Relaxed surfaces of Mg3Al2N4 (C2/c)

Miller indices refer to the conventional cell with roughly a = 10.0 Å, b = 7.3 Å, c = 5.5 Å, beta = 90.3°. A slab's termination, or an adsorbate's site, needn't be the most stable one. Unless it was free, the lattice is the bulk crystal's, which may come from another functional.

A (100) slab (12 Al, 18 Mg and 24 N atoms), relaxed in r2SCAN:
54
Lattice="5.4357 0 0 0 7.2294 0 0 0 29.1405" pbc="T T F"
Mg 4.087 6.338 7.323
Mg 2.461 2.578 8.301
N 3.144 4.774 8.305
N 3.223 0.626 8.384
N 0.351 6.435 8.411
N 0.43 2.474 8.457
Mg 5.303 4.396 8.542
Al 5.026 0.892 8.866
Al 2.122 6.39 8.865
Al 3.266 4.529 10.198
Al 0.59 2.647 10.307
N 2.381 2.943 10.725
N 5.061 4.255 10.731
N 2.337 6.076 10.815
Mg 2.986 0.867 10.931
N 5.111 1.096 10.881
Mg 0.195 6.308 10.976
Mg 4.048 2.92 12.108
Mg 1.365 4.332 12.109
Mg 5.288 0.898 13.169
Mg 2.562 6.339 13.225
N 3.103 1.183 13.284
N 0.385 6.044 13.286
N 0.372 2.952 13.482
N 3.086 4.279 13.508
Al 2.144 2.71 13.977
Al 4.877 4.51 13.975
Al 3.34 0.905 15.164
Al 0.608 6.334 15.166
N 2.398 6.565 15.632
N 5.113 0.663 15.659
N 2.381 2.432 15.856
Mg 2.923 4.505 15.916
N 5.1 4.8 15.855
Mg 0.196 2.717 15.971
Mg 1.437 0.695 17.033
Mg 4.12 6.512 17.032
Mg 2.499 2.747 18.209
Mg 5.29 4.536 18.164
N 0.374 2.518 18.26
N 3.147 4.768 18.325
N 3.104 0.672 18.416
N 0.424 6.589 18.409
Al 4.895 0.968 18.834
Al 2.219 6.316 18.943
Al 0.458 2.723 20.275
Al 3.362 4.454 20.276
Mg 0.182 6.448 20.599
N 5.055 1.141 20.683
N 5.133 4.409 20.729
Mg 3.023 1.036 20.839
N 2.261 2.989 20.757
N 2.34 6.07 20.836
Mg 1.397 4.507 21.818

A (100) slab (12 Al, 18 Mg and 24 N atoms), relaxed in r2SCAN:
54
Lattice="5.4357 0 0 0 7.2294 0 0 0 27.9561" pbc="T T F"
Al 3.26 0.962 7.305
Al 0.542 6.267 7.305
N 5.047 0.651 7.575
N 2.329 6.579 7.575
Mg 0.305 2.788 7.823
Mg 3.022 4.441 7.823
N 2.391 2.458 7.881
N 5.109 4.772 7.881
Mg 1.311 0.766 9.07
Mg 4.029 6.464 9.07
Mg 2.579 2.729 10.114
Mg 5.297 4.5 10.114
N 0.363 2.417 10.221
N 3.081 4.812 10.221
N 3.074 0.652 10.422
N 0.356 6.578 10.422
Al 4.848 0.895 10.917
Al 2.13 6.334 10.917
Al 0.597 2.714 12.093
Al 3.315 4.515 12.093
N 2.376 2.959 12.576
N 5.094 4.271 12.576
N 5.092 1.178 12.796
N 2.374 6.052 12.796
Mg 2.895 0.909 12.881
Mg 0.177 6.32 12.881
Mg 4.093 2.91 13.978
Mg 1.375 4.319 13.978
Mg 5.291 0.909 15.075
Mg 2.573 6.32 15.075
N 3.094 1.178 15.16
N 0.377 6.052 15.16
N 0.375 2.959 15.381
N 3.092 4.271 15.381
Al 2.153 2.714 15.864
Al 4.871 4.515 15.864
Al 3.338 0.895 17.039
Al 0.62 6.334 17.039
N 5.112 0.652 17.534
N 2.394 6.578 17.534
N 2.388 2.417 17.735
N 5.106 4.812 17.735
Mg 0.171 2.729 17.842
Mg 2.889 4.5 17.842
Mg 1.44 0.766 18.886
Mg 4.158 6.464 18.886
N 0.36 2.458 20.075
Mg 2.446 2.788 20.133
Mg 5.164 4.441 20.133
N 3.077 4.772 20.075
N 3.14 0.651 20.381
N 0.422 6.579 20.381
Al 4.926 0.962 20.651
Al 2.208 6.267 20.651
